Relaxed structures: Fm-3m Au(110) on Pbcn Rh2S3(100)

6 cells of Au(110) on 2 of Rh2S3(100), with [1-10] along [010]; the film is strained by +3.0% and −0.4% in the plane and −1.5% along its normal. The learned potential PET-MAD placed the film on the substrate, for up to three pairs of terminations. DFT then relaxed up to 6 Å on each side of the interface, with the rest of the substrate held and the rest of the film rigid, and the same atoms of each slab alone.

The interface (Au48Rh48S72), relaxed in r2SCAN+rVV10:
168
Lattice="5.9894 0 0 0 12.2892 0 0 0 50.4" pbc="T T F"
S 3.631 0.635 7.36
S 2.353 3.712 7.359
S 3.631 6.779 7.36
S 2.353 9.856 7.359
Rh 4.384 2.778 7.879
Rh 1.596 5.851 7.879
Rh 4.384 8.923 7.879
Rh 1.596 11.995 7.879
S 0.33 1.489 8.597
S 5.654 4.557 8.596
S 0.33 7.633 8.597
S 5.654 10.701 8.596
Rh 4.485 0.188 9.563
Rh 1.502 3.262 9.565
Rh 4.485 6.332 9.563
Rh 1.502 9.406 9.565
S 3.618 2.393 9.988
S 2.368 5.468 9.987
S 3.618 8.537 9.988
S 2.368 11.613 9.987
S 0.655 2.417 11.591
S 5.334 5.49 11.592
S 0.655 8.561 11.591
S 5.334 11.634 11.592
Rh 1.482 0.196 11.973
Rh 4.507 3.269 11.974
Rh 1.482 6.341 11.973
Rh 4.507 9.413 11.974
S 3.283 1.536 12.883
S 2.706 4.608 12.883
S 3.283 7.681 12.883
S 2.706 10.753 12.883
Rh 1.489 2.872 13.789
Rh 4.5 5.944 13.789
Rh 1.489 9.016 13.789
Rh 4.5 12.088 13.789
S 0.654 0.655 14.171
S 5.335 3.727 14.171
S 0.654 6.799 14.171
S 5.335 9.871 14.171
S 3.648 0.655 15.839
S 2.341 3.727 15.839
S 3.648 6.799 15.839
S 2.341 9.871 15.839
Rh 4.484 2.872 16.221
Rh 1.505 5.944 16.221
Rh 4.484 9.016 16.221
Rh 1.505 12.088 16.221
S 0.288 1.536 17.126
S 5.701 4.608 17.126
S 0.288 7.681 17.126
S 5.701 10.753 17.126
Rh 4.484 0.201 18.032
Rh 1.505 3.273 18.032
Rh 4.484 6.345 18.032
Rh 1.505 9.418 18.032
S 3.648 2.418 18.414
S 2.341 5.49 18.414
S 3.648 8.562 18.414
S 2.341 11.635 18.414
S 0.654 2.418 20.081
S 5.335 5.49 20.081
S 0.654 8.562 20.081
S 5.335 11.635 20.081
Rh 1.489 0.201 20.463
Rh 4.5 3.273 20.463
Rh 1.489 6.345 20.463
Rh 4.5 9.418 20.463
S 3.283 1.536 21.369
S 2.706 4.608 21.369
S 3.283 7.681 21.369
S 2.706 10.753 21.369
Rh 1.489 2.872 22.274
Rh 4.5 5.944 22.274
Rh 1.489 9.016 22.274
Rh 4.5 12.088 22.274
S 0.654 0.655 22.656
S 5.335 3.727 22.656
S 0.654 6.799 22.656
S 5.335 9.871 22.656
S 3.648 0.655 24.324
S 2.341 3.727 24.324
S 3.648 6.799 24.324
S 2.341 9.871 24.324
Rh 4.484 2.872 24.706
Rh 1.505 5.944 24.706
Rh 4.484 9.016 24.706
Rh 1.505 12.088 24.706
S 0.288 1.536 25.612
S 5.701 4.608 25.612
S 0.288 7.681 25.612
S 5.701 10.753 25.612
Rh 4.481 0.199 26.514
Rh 1.512 3.272 26.517
Rh 4.472 6.349 26.519
Rh 1.512 9.422 26.514
S 3.64 2.405 26.912
S 2.346 5.48 26.907
S 3.64 8.559 26.899
S 2.351 11.628 26.91
S 0.653 2.401 28.534
S 5.339 5.49 28.546
S 0.645 8.549 28.519
S 5.349 11.615 28.526
Rh 4.487 3.261 28.95
Rh 1.506 6.343 28.93
Rh 4.495 9.406 28.934
Rh 1.503 0.19 28.957
S 3.307 1.489 29.937
S 2.697 4.573 29.91
S 3.299 7.644 29.88
S 2.684 10.703 29.905
Rh 1.465 2.805 30.727
Rh 4.55 5.887 30.712
Rh 1.446 8.911 30.654
Rh 4.516 11.971 30.7
S 0.611 0.655 31.13
S 5.388 3.756 31.097
S 0.663 6.759 31.171
S 5.319 9.786 31.158
Au 4.39 8.05 32.986
Au 1.513 12.056 33.147
Au 4.386 3.882 33.229
Au 1.522 3.95 33.208
Au 1.493 8.023 33.234
Au 4.373 12.171 33.325
Au 2.904 1.894 34.547
Au 5.967 1.889 34.526
Au 3.018 6.017 34.46
Au 5.918 5.996 34.482
Au 2.933 10.05 34.481
Au 5.934 10.064 34.486
Au 4.449 8.055 35.92
Au 4.428 3.938 35.994
Au 1.441 3.996 35.995
Au 1.455 8.008 36.001
Au 1.456 12.106 35.963
Au 4.45 12.12 36.052
Au 2.929 1.894 37.404
Au 5.952 1.897 37.392
Au 2.965 6.001 37.393
Au 5.92 6 37.391
Au 2.944 10.065 37.393
Au 5.95 10.066 37.387
Au 1.448 3.936 38.841
Au 4.443 3.936 38.841
Au 1.448 8.032 38.841
Au 4.443 8.032 38.841
Au 1.448 12.129 38.841
Au 4.443 12.129 38.841
Au 2.947 1.887 40.225
Au 5.942 1.887 40.225
Au 2.947 5.983 40.225
Au 5.942 5.983 40.225
Au 2.947 10.08 40.225
Au 5.942 10.08 40.225
Au 1.451 3.933 41.801
Au 4.445 3.933 41.801
Au 1.451 8.03 41.801
Au 4.445 8.03 41.801
Au 1.451 12.126 41.801
Au 4.445 12.126 41.801
Au 2.949 1.885 43.016
Au 5.944 1.885 43.016
Au 2.949 5.982 43.016
Au 5.944 5.982 43.016
Au 2.949 10.078 43.016
Au 5.944 10.078 43.016

The strained slab of Fm-3m Au(110) alone (Au48), relaxed in r2SCAN+rVV10:
48
Lattice="5.9894 0 0 0 12.2892 0 0 0 23.04" pbc="T T F"
Au 1.445 3.945 6.648
Au 4.445 3.945 6.647
Au 1.449 8.043 6.649
Au 4.442 8.044 6.648
Au 1.45 12.14 6.648
Au 4.441 12.139 6.648
Au 2.945 5.992 7.849
Au 2.945 1.9 7.852
Au 5.939 1.896 7.853
Au 5.938 5.995 7.851
Au 2.944 10.091 7.853
Au 5.94 10.092 7.85
Au 1.443 3.947 9.428
Au 4.437 3.947 9.428
Au 1.442 8.042 9.428
Au 4.437 8.042 9.428
Au 1.442 12.139 9.428
Au 4.437 12.139 9.428
Au 2.938 1.898 10.795
Au 5.933 1.899 10.795
Au 2.938 5.995 10.795
Au 5.933 5.994 10.795
Au 2.938 10.091 10.795
Au 5.932 10.091 10.795
Au 1.438 3.947 12.253
Au 4.433 3.947 12.253
Au 1.438 8.043 12.253
Au 4.433 8.043 12.253
Au 1.438 12.139 12.253
Au 4.433 12.139 12.253
Au 2.937 1.898 13.638
Au 5.932 1.898 13.638
Au 2.937 5.994 13.638
Au 5.932 5.994 13.638
Au 2.937 10.091 13.638
Au 5.932 10.091 13.638
Au 1.441 3.944 15.214
Au 4.435 3.944 15.214
Au 1.441 8.04 15.214
Au 4.435 8.04 15.214
Au 1.441 12.137 15.214
Au 4.435 12.137 15.214
Au 2.939 1.896 16.428
Au 5.934 1.896 16.428
Au 2.939 5.992 16.428
Au 5.934 5.992 16.428
Au 2.939 10.089 16.428
Au 5.934 10.089 16.428
